Relaxed point defects in CaCuN (P42/mmc)

Each is one defect in a periodic cell, named by the atoms that it adds and removes. Nearby atoms may have rearranged, and its site needn't be the most stable one. Unless it was free, the lattice is the bulk crystal's, which may come from another functional.

One N vacancy (Ca16Cu16N15, charge -1), loosely relaxed in r2SCAN:
47
Lattice="0 7.3349 -6.7546 7.3349 0 -6.7546 -7.3349 0 -6.7546" pbc="T T T"
Cu 1.836 5.501 -16.875
N 1.825 7.332 -16.889
Ca -0.003 3.649 -15.183
Cu -1.821 1.927 -13.512
Cu -1.833 5.441 -13.509
N -3.667 5.504 -13.509
N 0.003 5.498 -13.509
Cu 1.83 5.506 -13.509
N 3.668 5.504 -13.509
Cu -5.5 5.566 -13.508
Ca 0.007 0.024 -11.836
Ca -0.004 3.645 -11.837
Ca -3.663 3.652 -11.831
Ca 3.671 3.671 -11.839
Cu -1.829 1.834 -10.165
Cu 1.831 1.834 -10.175
N -1.823 0 -10.12
Cu -5.504 1.834 -10.098
Cu 5.507 1.835 -10.087
N -5.508 3.668 -10.145
N -1.822 3.671 -10.137
N 1.825 3.668 -10.121
N 5.512 3.671 -10.129
Cu -1.831 5.503 -10.118
Cu 1.834 5.501 -10.145
Cu 5.502 5.502 -10.143
N 1.823 7.333 -10.125
Ca -3.669 0.019 -8.433
Ca 0.002 0.01 -8.432
Ca 3.668 0.001 -8.424
Ca -3.666 3.671 -8.426
Ca 0 3.661 -8.434
Ca 3.668 3.651 -8.434
Cu -5.513 1.747 -6.753
N 0.001 1.836 -6.754
Cu 1.821 1.776 -6.752
N 3.638 1.784 -6.751
N -3.636 1.888 -6.758
Cu -1.819 1.897 -6.756
Cu -1.828 5.502 -6.754
N -0.002 5.509 -6.753
Ca -3.666 0.021 -5.074
Ca 0.004 0.011 -5.076
Ca 3.666 0.001 -5.082
Ca -0.001 3.662 -5.076
N -1.821 0.001 -3.388
Ca 0.006 0.024 -1.67

One Ca vacancy (Ca15Cu16N16, charge -2), relaxed in r2SCAN:
47
Lattice="0 7.3349 -6.7546 7.3349 0 -6.7546 -7.3349 0 -6.7546" pbc="T T T"
Cu -1.844 5.533 -16.897
N 1.986 7.326 -16.68
Ca -0.001 3.745 -15.26
Ca -0.001 7.331 -15.286
Ca -3.746 7.331 -15.144
N -0.008 1.987 -13.724
Cu 1.798 1.841 -13.506
Cu -1.812 1.851 -13.506
N -3.676 5.494 -13.486
Cu -1.835 5.503 -13.481
N 0.003 5.53 -13.505
Cu 1.84 5.507 -13.485
N 3.683 5.491 -13.487
Ca -0.001 3.581 -11.862
Ca -3.669 3.668 -11.825
Ca 3.664 3.667 -11.824
Ca -3.754 7.331 -11.785
Ca -0.001 7.334 -11.824
Ca 3.751 7.332 -11.784
N 1.841 3.647 -10.161
N -5.497 3.673 -10.164
N -1.841 3.658 -10.162
N 5.49 3.683 -10.162
Cu -1.832 5.499 -10.17
Cu 1.827 5.491 -10.163
Cu -1.852 1.809 -10.141
Cu 1.84 1.796 -10.14
Cu -5.484 5.521 -10.14
N 1.803 7.329 -10.144
N -1.986 0.004 -9.927
Ca -0.004 3.588 -8.503
Ca 3.743 0 -8.389
Ca -3.668 3.663 -8.446
Ca 3.666 3.663 -8.447
Ca -0.002 7.333 -8.361
N 0.005 5.348 -6.964
N -0.005 1.8 -6.752
Cu -1.801 5.49 -6.752
Cu 1.81 5.48 -6.753
N -3.687 1.839 -6.731
Cu -1.843 1.825 -6.726
Cu 1.834 1.829 -6.725
N 3.674 1.837 -6.73
Ca 0 3.75 -5.108
N -1.805 0.002 -3.388
Cu -1.829 1.84 -3.415
Cu 1.83 1.833 -3.413

One interstitial N atom (Ca16Cu16N17, charge +1), loosely relaxed in r2SCAN:
49
Lattice="0 7.3349 -6.7546 7.3349 0 -6.7546 -7.3349 0 -6.7546" pbc="T T T"
Ca 0.007 7.191 -18.462
N -1.824 7.318 -16.852
N 1.857 7.317 -16.857
Ca 0.023 3.77 -15.289
Ca -3.632 7.283 -15.196
Ca 0.016 7.306 -15.177
Ca 3.653 7.283 -15.188
N -0.418 1.885 -14.018
Cu -5.5 5.483 -13.487
N -3.666 5.475 -13.497
Cu -1.833 5.464 -13.5
N -0.002 5.471 -13.491
Cu 1.833 5.452 -13.488
N 3.668 5.471 -13.496
N 0.435 1.735 -13.01
Ca -3.669 3.673 -11.788
Ca -0.019 3.695 -11.764
Ca 3.714 3.668 -11.796
Ca -3.599 7.273 -11.783
Ca 0.009 7.294 -11.795
Ca 3.668 7.296 -11.789
Cu -5.489 1.823 -10.096
Cu -1.82 1.816 -10.127
Cu 1.873 1.821 -10.129
Cu 5.495 1.82 -10.099
N -1.828 3.648 -10.099
N -5.476 3.657 -10.138
N 1.835 3.658 -10.139
N 5.509 3.659 -10.134
Cu -5.444 5.487 -10.115
Cu -1.831 5.482 -10.101
Cu 1.857 5.491 -10.132
Cu 5.481 5.488 -10.122
N -1.806 7.315 -10.098
N 1.856 7.325 -10.133
Ca 3.625 3.689 -8.456
Ca 0.045 7.252 -8.472
Ca -3.638 3.655 -8.442
Ca 0.018 3.66 -8.444
Cu 5.218 1.878 -6.889
N -3.479 1.799 -6.785
Cu -1.734 1.822 -6.76
N 0.017 1.812 -6.745
Cu 1.77 1.804 -6.729
N 3.512 1.821 -6.651
Cu -1.832 5.49 -6.744
N 0.004 5.473 -6.74
Cu -5.195 1.754 -6.612
Ca 0.01 3.648 -5.053

One interstitial N atom (Ca16Cu16N17, charge +3), loosely relaxed in r2SCAN:
49
Lattice="0 7.3349 -6.7546 7.3349 0 -6.7546 -7.3349 0 -6.7546" pbc="T T T"
Cu 1.972 5.41 -16.479
N 2.181 7.266 -16.508
Ca -0.031 3.647 -15.24
Cu 1.844 5.516 -13.754
Cu -1.838 1.928 -13.565
N -0.011 1.871 -13.596
Cu -1.833 5.507 -13.574
N 0.003 5.512 -13.565
N -3.672 5.521 -13.539
N 3.677 5.472 -13.5
Ca -0.338 0.003 -12.1
Ca -3.67 3.688 -11.861
Ca 0.01 3.699 -11.898
Ca 3.684 3.683 -11.863
Ca -3.652 7.316 -11.874
N 1.407 0.268 -10.725
N -1.856 0.019 -10.182
Cu -1.858 1.84 -10.199
N -5.49 3.662 -10.182
N -1.819 3.667 -10.189
N 5.508 3.676 -10.193
Cu -1.826 5.499 -10.191
Cu 1.825 5.54 -10.151
Cu 5.502 5.51 -10.181
N -1.817 7.324 -10.192
Cu -5.461 1.839 -10.129
Cu 1.847 1.961 -10.066
N 1.852 3.73 -10.131
Ca -0.08 0.022 -8.473
Ca -0.032 3.674 -8.466
Ca 3.697 3.712 -8.45
Ca -3.66 0.007 -8.442
Ca -3.608 3.579 -8.431
Ca 3.951 0.012 -8.308
Cu 1.839 1.828 -6.87
Cu -1.836 5.423 -6.856
N -0.007 5.484 -6.852
Cu -5.508 1.822 -6.763
Cu -1.829 1.832 -6.767
N 0.005 1.838 -6.804
N 3.67 1.875 -6.754
Cu 1.826 5.516 -6.812
N -3.664 1.806 -6.73
Ca 0.002 0.006 -5.148
Ca 3.602 0.009 -5.1
Ca 0.036 3.68 -5.115
Cu -1.847 1.836 -3.45
N 1.838 0.016 -3.42
Ca 0.036 0.02 -1.771

One interstitial N atom (Ca16Cu16N17, charge -1), loosely relaxed in r2SCAN:
49
Lattice="0 7.3349 -6.7546 7.3349 0 -6.7546 -7.3349 0 -6.7546" pbc="T T T"
N -1.813 7.315 -16.924
Cu 1.834 5.476 -16.844
N 1.835 7.268 -16.546
Ca -0.03 3.706 -15.257
Ca -3.634 7.234 -15.256
Ca -0.067 7.278 -15.154
Ca 3.737 7.278 -15.153
N -0.044 1.804 -13.865
N -0.001 5.448 -13.474
Cu 1.834 5.449 -13.468
Cu -5.502 5.495 -13.464
N -3.668 5.496 -13.472
N 3.668 5.451 -13.483
Cu -1.834 5.477 -13.4
Cu 5.501 5.475 -13.394
Ca 0.13 0.09 -11.823
N 1.836 1.818 -11.83
Ca 0.117 3.523 -11.829
Ca 3.55 3.519 -11.826
Ca -3.67 3.638 -11.826
Ca 0.008 7.309 -11.825
Ca 3.665 7.307 -11.826
Cu -1.829 5.482 -10.26
Cu 5.504 5.482 -10.267
Cu -1.815 1.814 -10.2
N -5.495 3.642 -10.173
N -1.809 3.649 -10.178
N 5.484 3.649 -10.168
N -1.856 7.315 -10.177
N 1.834 7.307 -10.168
Cu -5.499 1.807 -10.09
Cu 1.836 5.473 -10.095
Cu 1.833 1.813 -9.951
N 1.836 3.685 -9.777
Ca -3.633 3.706 -8.504
Ca -0.03 7.239 -8.501
Ca -0.069 3.666 -8.397
Ca 3.738 3.667 -8.394
N -3.623 1.805 -7.115
Cu -5.5 1.806 -6.953
Cu -1.835 1.804 -6.787
Cu 1.833 1.804 -6.798
Cu 5.502 1.796 -6.784
N -0.001 1.804 -6.73
N 3.668 1.807 -6.729
N -0.001 5.49 -6.727
Ca -3.787 0.091 -5.066
Ca 0.007 3.641 -5.069
Cu -1.842 1.816 -3.446

One interstitial N atom (Ca16Cu16N17, charge -3), loosely relaxed in r2SCAN:
49
Lattice="0 7.3349 -6.7546 7.3349 0 -6.7546 -7.3349 0 -6.7546" pbc="T T T"
Ca 0.099 7.312 -18.696
Cu 1.822 5.501 -16.877
N -1.855 7.334 -16.884
Ca -0.019 3.725 -15.199
Ca 3.677 7.323 -15.204
Cu 1.8 1.948 -13.511
N -0.081 2.08 -13.513
N -3.615 5.264 -13.513
Cu -1.826 5.463 -13.513
Cu 1.817 5.508 -13.513
N 3.645 5.538 -13.511
Cu 5.466 5.482 -13.513
N 0.001 5.595 -13.512
Ca -3.681 3.612 -11.832
Ca -0.018 3.725 -11.827
Ca 3.641 3.713 -11.839
Ca 3.678 7.324 -11.821
N 1.818 7.334 -10.223
Cu -1.851 1.825 -10.13
Cu 1.82 1.832 -10.123
Cu 5.483 1.825 -10.138
N -5.513 3.667 -10.134
N -1.852 3.667 -10.128
N 1.823 3.667 -10.138
N 5.481 3.667 -10.141
Cu -1.853 5.508 -10.131
Cu 1.824 5.501 -10.149
Cu 5.481 5.508 -10.138
N 1.818 -0.001 -10.049
Ca -0.039 0.009 -8.447
Ca 0 3.622 -8.438
Ca 3.653 3.609 -8.438
Ca -3.695 3.713 -8.433
Ca -3.802 0.023 -8.32
Ca 0.099 7.314 -8.328
N -5.526 -0.001 -6.757
N 3.642 1.734 -6.757
N 0 1.791 -6.758
Cu 1.828 1.832 -6.76
Cu -1.82 1.883 -6.757
Cu 5.468 1.859 -6.757
N -3.616 2.059 -6.758
N -0.078 5.258 -6.756
Cu 1.837 5.385 -6.759
Ca -3.8 0.02 -5.197
Ca -0.039 0.01 -5.069
Ca -0.001 3.622 -5.076
N -1.854 -0.001 -3.385
Cu 1.821 1.832 -3.393

One interstitial N atom (Ca16Cu16N17, charge +2, atomic moments summing to 0.7 μB), loosely relaxed in r2SCAN:
49
Lattice="0 7.3349 -6.7546 7.3349 0 -6.7546 -7.3349 0 -6.7546" pbc="T T T"
Cu 2.019 5.403 -16.518
N 2.176 7.265 -16.497
Ca -0.022 3.662 -15.25
Cu 1.844 5.5 -13.711
Cu -1.842 1.941 -13.577
N -0.013 1.885 -13.603
Cu -1.834 5.505 -13.573
N 0.001 5.509 -13.561
N -3.674 5.523 -13.529
N 3.679 5.464 -13.49
Ca -0.353 0.012 -12.107
Ca 0.033 3.694 -11.873
Ca 3.68 3.681 -11.852
Ca -3.669 7.317 -11.865
Ca -3.672 3.686 -11.841
N 1.392 0.277 -10.744
N -1.873 0.003 -10.176
Cu -1.862 1.833 -10.183
N -5.505 3.661 -10.2
N -1.808 3.661 -10.188
N 5.515 3.672 -10.194
Cu -1.838 5.497 -10.188
Cu 5.481 5.503 -10.17
N -1.805 7.331 -10.197
Cu -5.478 1.841 -10.123
Cu 1.887 1.96 -10.067
N 1.867 3.734 -10.126
Cu 1.839 5.542 -10.141
Ca -3.675 0.007 -8.457
Ca -0.058 0.015 -8.486
Ca -0.017 3.674 -8.485
Ca 3.698 3.713 -8.455
Ca -3.616 3.586 -8.448
Ca 3.941 0.005 -8.305
Cu 1.837 1.844 -6.861
Cu -1.834 5.416 -6.852
Cu -5.51 1.839 -6.797
Cu -1.832 1.833 -6.773
N 0.002 1.834 -6.81
N -0.006 5.479 -6.849
Cu 1.826 5.503 -6.815
N -3.668 1.814 -6.735
N 3.668 1.876 -6.747
Ca 0.008 0.006 -5.137
Ca 3.601 0.009 -5.086
Ca 0.035 3.679 -5.11
N 1.826 0.019 -3.426
Cu -1.85 1.836 -3.444
Ca 0.029 0.02 -1.779

One interstitial N atom (Ca16Cu16N17, charge -2, atomic moments summing to 0.7 μB), loosely relaxed in r2SCAN:
49
Lattice="0 7.3349 -6.7546 7.3349 0 -6.7546 -7.3349 0 -6.7546" pbc="T T T"
Cu 1.813 5.502 -16.876
Ca -0.023 3.721 -15.202
Ca 3.672 7.332 -15.206
Ca -3.787 7.333 -15.107
Cu 1.815 1.928 -13.51
N -0.069 2.075 -13.512
N -3.622 5.261 -13.512
Cu -1.827 5.484 -13.514
Cu 1.827 5.511 -13.513
N 0.004 5.564 -13.513
N 3.654 5.55 -13.512
N -5.518 7.334 -13.512
Ca 0.086 0.001 -11.917
Ca -3.786 7.331 -11.919
Ca -3.678 3.612 -11.822
Ca -0.023 3.722 -11.824
Ca 3.648 3.714 -11.82
Ca 3.673 7.334 -11.819
N -1.851 0 -10.133
N 1.815 0 -10.054
Cu -1.85 1.826 -10.129
Cu 1.816 1.834 -10.122
N -5.519 3.668 -10.135
N -1.849 3.668 -10.128
N 1.816 3.668 -10.136
N 5.484 3.667 -10.142
Cu -1.85 5.509 -10.13
Cu 1.815 5.502 -10.149
Cu 5.484 5.509 -10.139
Ca -0.013 3.62 -8.45
Ca -3.687 3.715 -8.451
Ca -0.037 0.002 -8.448
Ca 3.656 3.612 -8.448
N -0.007 1.784 -6.758
Cu 1.82 1.825 -6.759
N 3.643 1.768 -6.758
Cu 5.473 1.842 -6.757
Cu -1.832 1.87 -6.757
N -3.632 2.047 -6.758
N -0.057 5.284 -6.756
Cu 1.83 5.405 -6.758
Cu -1.855 5.472 -6.758
Ca -0.036 0.002 -5.068
Ca -0.014 3.619 -5.065
N 1.816 0 -3.462
N -1.85 0 -3.383
Cu -1.851 1.826 -3.385
Cu 1.817 1.834 -3.394
Ca 0.086 0.003 -1.597

N in place of one Ca atom (Ca15Cu16N17, charge +1, atomic moments summing to 1.6 μB), loosely relaxed in r2SCAN:
48
Lattice="0 7.3349 -6.7546 7.3349 0 -6.7546 -7.3349 0 -6.7546" pbc="T T T"
N 1.033 6.971 -17.677
Ca -0.037 3.699 -15.257
Ca -3.757 7.333 -15.177
N -0.024 1.926 -13.681
Cu 1.776 1.858 -13.552
N -3.705 5.513 -13.488
Cu -1.853 5.503 -13.488
N -0.008 5.507 -13.53
Cu 1.829 5.532 -13.549
N 3.674 5.515 -13.537
Ca -3.66 3.631 -11.86
Ca -0.025 3.599 -11.865
Ca 3.661 3.712 -11.852
Cu 5.389 1.836 -10.177
N -1.852 3.647 -10.181
N 1.789 3.708 -10.203
N 5.5 3.679 -10.184
Cu -5.501 5.405 -10.219
Cu -1.898 5.491 -10.185
Cu 1.843 5.529 -10.154
N -1.903 7.321 -10.174
Cu -1.898 1.812 -10.134
Cu 2.031 1.938 -10.062
N -5.481 3.637 -10.143
Cu 5.437 5.527 -10.143
N -1.961 0.009 -9.97
N 1.85 0.094 -10.006
Ca -0.115 0.006 -8.465
Ca -0.027 3.629 -8.517
Ca -3.657 3.65 -8.458
Ca 3.707 0.009 -8.401
Ca 3.689 3.718 -8.436
Ca -0.038 7.329 -8.413
N -0.026 5.396 -6.94
Cu -1.878 1.834 -6.763
N -0.036 1.827 -6.773
Cu 1.816 1.828 -6.816
N 3.667 1.826 -6.765
Cu 5.506 1.847 -6.81
Cu -1.825 5.488 -6.798
Cu 1.778 5.478 -6.755
N -3.725 1.85 -6.746
Ca -3.722 0.014 -5.13
Ca -0.034 0.005 -5.084
Ca 3.738 0.006 -5.058
Ca -0.039 3.714 -5.125
N 1.786 0.013 -3.397
Cu 1.826 1.821 -3.423

N in place of one Ca atom (Ca15Cu16N17, charge -1, atomic moments summing to 1.5 μB), loosely relaxed in r2SCAN:
48
Lattice="0 7.3349 -6.7546 7.3349 0 -6.7546 -7.3349 0 -6.7546" pbc="T T T"
Cu 1.935 5.415 -16.707
N -2.018 7.319 -16.693
N 1.944 7.275 -16.727
Ca -0.043 3.727 -15.286
Ca -0.104 7.323 -15.258
Ca -3.781 7.321 -15.166
Ca 3.74 7.309 -15.146
N -0.038 1.99 -13.767
Cu 1.773 1.854 -13.559
Cu 1.817 5.502 -13.581
N -3.704 5.486 -13.493
Cu -1.86 5.492 -13.509
N -0.023 5.525 -13.52
N 3.66 5.487 -13.507
Ca -3.685 3.633 -11.853
Ca -0.029 3.565 -11.892
Ca 3.653 3.688 -11.853
Ca -3.752 7.317 -11.875
Ca -0.029 7.324 -11.837
Ca 3.722 7.33 -11.808
N 1.207 0.351 -11.028
Cu -1.895 1.788 -10.161
Cu 5.424 1.826 -10.192
N -5.528 3.645 -10.222
N -1.849 3.638 -10.19
N 1.826 3.704 -10.152
N 5.474 3.667 -10.199
Cu -1.897 5.483 -10.196
Cu 1.814 5.521 -10.15
Cu 5.45 5.515 -10.161
N -1.87 7.321 -10.165
Cu 1.856 1.921 -10.084
Ca -0.05 3.615 -8.508
Ca -3.65 3.614 -8.444
Ca 3.674 3.683 -8.443
Ca -0.039 7.325 -8.368
N -0.025 5.342 -6.963
Cu -1.865 1.817 -6.755
N -0.028 1.787 -6.781
Cu 1.811 1.803 -6.822
N 3.649 1.815 -6.767
Cu 5.499 1.83 -6.805
Cu -1.827 5.489 -6.772
Cu 1.781 5.467 -6.786
N -3.707 1.827 -6.731
Ca -0.022 3.73 -5.134
N 1.764 0.002 -3.401
Cu 1.819 1.82 -3.385

N in place of one Ca atom (Ca15Cu16N17, charge -3), loosely relaxed in r2SCAN:
48
Lattice="0 7.3349 -6.7546 7.3349 0 -6.7546 -7.3349 0 -6.7546" pbc="T T T"
Cu 1.801 5.49 -16.839
N -2.018 7.283 -16.736
N 1.936 7.257 -16.448
Ca -0.054 3.772 -15.296
Ca -3.765 7.215 -15.201
Ca -0.087 7.28 -15.239
Ca 3.769 7.281 -15.109
N -0.075 1.94 -13.957
N -3.727 5.465 -13.457
N -0.045 5.474 -13.493
N 3.64 5.462 -13.484
Cu -1.885 5.476 -13.376
Cu 1.795 5.461 -13.443
Cu 5.488 5.463 -13.421
Ca 0.072 3.358 -11.873
N 1.977 1.965 -11.829
Ca -3.707 3.626 -11.825
Ca 3.593 3.591 -11.825
Ca -0.048 7.282 -11.826
Ca 3.678 7.298 -11.787
Cu -1.852 5.446 -10.269
Cu -1.879 1.756 -10.177
N -5.536 3.642 -10.203
N -1.868 3.605 -10.191
N 5.461 3.637 -10.165
Cu 5.465 5.486 -10.229
N -1.86 7.286 -10.157
N 1.754 7.286 -10.166
Cu 1.765 5.444 -10.131
Cu 1.81 1.773 -9.98
N 1.816 3.658 -9.778
Ca -0.113 3.564 -8.453
Ca -3.692 3.703 -8.509
Ca 3.7 3.642 -8.388
Ca -0.055 7.249 -8.406
N -3.674 1.814 -7.128
Cu -5.556 1.81 -6.922
N -0.048 5.314 -6.914
Cu -1.89 1.763 -6.766
Cu 1.799 1.771 -6.755
Cu 5.492 1.806 -6.813
N -0.047 1.753 -6.727
N 3.645 1.798 -6.692
Cu 1.759 5.454 -6.716
Ca -0.034 3.676 -5.105
Ca -3.967 0.068 -5.016
Cu -1.864 1.792 -3.448
Cu 1.771 1.797 -3.381

N in place of one Ca atom (Ca15Cu16N17, charge -5), loosely relaxed in r2SCAN:
48
Lattice="0 7.3349 -6.7546 7.3349 0 -6.7546 -7.3349 0 -6.7546" pbc="T T T"
N -2.12 7.278 -16.592
N 2.154 7.243 -16.532
Ca 0.003 3.785 -15.334
N -0.021 1.921 -14.148
N 0.002 5.593 -13.635
Cu -1.752 1.838 -13.525
N 3.679 5.442 -13.499
N -3.682 5.457 -13.485
Cu -1.838 5.508 -13.521
Cu 1.837 5.508 -13.522
Cu 1.513 1.599 -12.941
Ca -0.015 7.298 -11.871
Ca -3.614 3.619 -11.805
Ca 3.603 3.6 -11.813
Ca 0.006 3.687 -11.776
Ca 3.748 7.307 -11.759
Ca -3.764 7.302 -11.728
N 0.215 1.515 -11.342
Cu -1.542 1.667 -10.468
Cu 1.786 1.757 -10.229
N -5.464 3.65 -10.19
N 5.515 3.652 -10.231
Cu -5.467 5.495 -10.155
Cu -1.837 5.463 -10.183
Cu 1.888 5.5 -10.17
Cu 5.412 5.497 -10.154
N -1.781 7.309 -10.193
N -1.901 3.627 -10.107
N 1.926 3.691 -10.011
Ca 0.009 0.011 -8.666
Ca -0.016 3.505 -8.546
Ca 0.005 7.256 -8.47
Ca -3.834 0.024 -8.357
Ca -3.69 3.562 -8.446
Ca 3.703 3.597 -8.435
Ca 3.845 0.008 -8.346
N -0.004 5.268 -7
N -0.043 1.781 -6.787
Cu -1.807 5.431 -6.755
Cu 1.801 5.446 -6.752
N -3.796 1.797 -6.725
Cu -1.911 1.766 -6.661
Cu 1.822 1.795 -6.692
N 3.676 1.8 -6.67
Ca -0.011 3.726 -5.128
Cu -1.84 1.816 -3.474
Cu 1.806 1.824 -3.518
N 1.768 0.002 -3.44

N in place of one Ca atom (Ca15Cu16N17, charge +2, atomic moments summing to 1 μB), loosely relaxed in r2SCAN:
48
Lattice="0 7.3349 -6.7546 7.3349 0 -6.7546 -7.3349 0 -6.7546" pbc="T T T"
N 1.036 6.959 -17.722
Ca -0.041 3.691 -15.244
N -0.023 1.917 -13.655
Cu 1.78 1.85 -13.559
Cu 1.828 5.535 -13.564
N -3.71 5.518 -13.487
Cu -1.855 5.51 -13.497
N -0.011 5.51 -13.53
N 3.676 5.513 -13.532
Ca -3.663 3.631 -11.868
Ca -0.018 3.607 -11.861
Ca 3.643 3.699 -11.848
Cu 5.401 1.84 -10.16
N -1.86 3.639 -10.181
N 1.786 3.711 -10.198
N 5.498 3.686 -10.183
Cu -5.504 5.413 -10.195
Cu -1.9 5.488 -10.186
N -1.891 7.321 -10.167
N 1.854 0.072 -10.071
Cu -1.906 1.81 -10.138
N -5.486 3.652 -10.137
Cu 1.857 5.536 -10.137
Cu 5.427 5.528 -10.148
N -1.952 0.007 -10.001
Cu 1.984 1.931 -10.009
Ca -0.104 0.005 -8.464
Ca -0.03 3.649 -8.521
Ca -3.749 0.001 -8.423
Ca 3.716 0.006 -8.406
Ca -3.654 3.656 -8.444
Ca 3.684 3.716 -8.43
Ca -0.035 7.327 -8.401
Cu 1.817 1.823 -6.86
N -0.028 5.4 -6.913
N -3.72 1.847 -6.751
Cu -1.874 1.835 -6.784
N -0.034 1.833 -6.78
N 3.669 1.825 -6.767
Cu 5.508 1.843 -6.811
Cu -1.826 5.475 -6.781
Cu 1.778 5.476 -6.751
Ca -3.7 0.023 -5.131
Ca -0.018 0.006 -5.082
Ca 3.713 0.012 -5.076
Ca -0.044 3.692 -5.117
N 1.801 0.027 -3.383
Cu 1.818 1.834 -3.41

N in place of one Ca atom (Ca15Cu16N17, charge -2, atomic moments summing to 0.9 μB), relaxed in r2SCAN:
48
Lattice="0 7.3349 -6.7546 7.3349 0 -6.7546 -7.3349 0 -6.7546" pbc="T T T"
Cu 1.789 5.49 -16.848
N -2.011 7.287 -16.746
N 1.913 7.265 -16.516
Ca -0.06 3.752 -15.282
Ca -3.76 7.206 -15.2
Ca -0.101 7.276 -15.234
Ca 3.75 7.271 -15.123
N -0.068 1.915 -13.894
N -0.041 5.462 -13.494
Cu 1.8 5.462 -13.453
N 3.642 5.464 -13.489
N -3.723 5.46 -13.45
Cu -1.881 5.471 -13.381
Cu 5.49 5.469 -13.428
Ca 0.064 3.422 -11.861
N 2.014 2.01 -11.827
Ca -3.71 3.623 -11.824
Ca 3.616 3.615 -11.824
Ca -0.049 7.282 -11.824
Ca 3.674 7.3 -11.792
Cu -1.858 5.45 -10.265
Cu -1.875 1.758 -10.191
N -5.542 3.648 -10.184
N -1.87 3.608 -10.199
N 5.465 3.639 -10.159
Cu 5.471 5.488 -10.221
N -1.872 7.291 -10.154
N 1.753 7.289 -10.161
Cu 1.768 5.445 -10.125
Cu 1.769 1.765 -10.017
N 1.803 3.654 -9.775
Ca -3.68 3.693 -8.507
Ca -0.125 3.571 -8.448
Ca 3.694 3.653 -8.39
Ca -0.057 7.232 -8.414
N -3.678 1.8 -7.123
Cu -5.566 1.767 -6.884
N -0.046 5.322 -6.903
Cu -1.889 1.767 -6.768
Cu 1.801 1.773 -6.765
Cu 5.492 1.791 -6.802
N -0.043 1.749 -6.734
N 3.65 1.791 -6.713
Cu 1.761 5.457 -6.706
Ca -0.033 3.673 -5.104
Ca -3.91 0.06 -5.035
Cu -1.866 1.796 -3.442
Cu 1.775 1.799 -3.372

N in place of one Ca atom (Ca15Cu16N17, charge -4, atomic moments summing to 0.8 μB), loosely relaxed in r2SCAN:
48
Lattice="0 7.3349 -6.7546 7.3349 0 -6.7546 -7.3349 0 -6.7546" pbc="T T T"
Cu 1.801 5.491 -16.842
N -2.015 7.28 -16.739
N 1.937 7.241 -16.411
Ca -0.045 3.77 -15.303
Ca -3.772 7.226 -15.205
Ca -0.078 7.288 -15.235
Ca 3.768 7.289 -15.099
N -0.091 1.938 -13.996
N -3.728 5.464 -13.463
N -0.049 5.479 -13.498
N 3.638 5.457 -13.48
Cu -1.887 5.479 -13.378
Cu 1.792 5.452 -13.442
Cu 5.484 5.455 -13.414
Ca 0.091 3.332 -11.875
N 1.954 1.947 -11.828
Ca -3.698 3.635 -11.823
Ca 3.562 3.557 -11.825
Ca -0.052 7.28 -11.823
Ca 3.674 7.296 -11.787
Cu -1.85 5.445 -10.267
Cu -1.874 1.755 -10.18
N -5.538 3.647 -10.231
N -1.866 3.605 -10.186
N 5.459 3.636 -10.168
Cu 5.457 5.483 -10.236
N 1.757 7.303 -10.188
Cu 1.76 5.462 -10.12
N -1.856 7.283 -10.149
Cu 1.806 1.78 -9.946
N 1.816 3.694 -9.738
Ca -3.698 3.694 -8.514
Ca -0.104 3.559 -8.443
Ca 3.693 3.633 -8.384
Ca -0.045 7.255 -8.412
N -3.637 1.816 -7.165
Cu -5.551 1.804 -6.957
N -0.053 5.318 -6.91
Cu -1.87 1.76 -6.779
Cu 5.493 1.805 -6.812
N -0.028 1.754 -6.703
Cu 1.811 1.771 -6.747
N 3.65 1.798 -6.663
Cu 1.757 5.458 -6.715
Ca -0.037 3.672 -5.108
Ca -3.997 0.086 -5.021
Cu -1.875 1.789 -3.449
Cu 1.772 1.807 -3.392

N in place of one Cu atom (Ca16Cu15N17, charge +2), loosely relaxed in r2SCAN:
48
Lattice="0 7.3349 -6.7546 7.3349 0 -6.7546 -7.3349 0 -6.7546" pbc="T T T"
Ca 0.036 7.239 -18.513
N -1.823 7.328 -16.903
Ca 0.028 3.765 -15.293
Ca 0.002 7.32 -15.203
Ca 3.669 7.278 -15.243
N 0.99 1.924 -13.609
N -0.204 1.815 -13.525
Cu -1.832 5.449 -13.521
N -3.668 5.516 -13.521
N 0.003 5.471 -13.525
Cu 1.843 5.465 -13.532
N 3.669 5.502 -13.524
Ca 3.679 3.6 -11.882
Ca -3.666 3.708 -11.81
Ca 0.036 3.759 -11.767
Ca 0.006 7.315 -11.843
Ca 3.666 7.283 -11.799
Cu -1.782 1.825 -10.216
N -5.489 3.665 -10.161
N 5.503 3.659 -10.158
Cu -1.827 5.492 -10.164
N 1.848 7.333 -10.152
N 1.849 -0.001 -10.146
Cu 1.825 1.832 -10.131
N -1.831 3.657 -10.142
N 1.847 3.664 -10.137
Cu -5.471 5.498 -10.143
Cu 1.862 5.499 -10.136
Cu 5.511 5.493 -10.149
N -1.818 7.325 -10.144
Ca -0.009 3.676 -8.457
Ca 3.672 3.712 -8.48
Ca 0.033 7.248 -8.535
Ca -3.649 0.052 -8.413
Ca -3.66 3.597 -8.41
N -3.462 1.826 -6.771
Cu -1.696 1.817 -6.751
N 0.112 1.827 -6.764
Cu 1.88 1.839 -6.769
N 3.661 1.817 -6.768
Cu 5.397 1.832 -6.757
Cu -1.831 5.514 -6.771
Cu 1.841 5.489 -6.771
N 0.007 5.552 -6.773
Ca -3.642 0.056 -5.12
Ca -0.002 3.678 -5.086
Cu 1.824 1.832 -3.401
Cu -1.784 1.825 -3.335
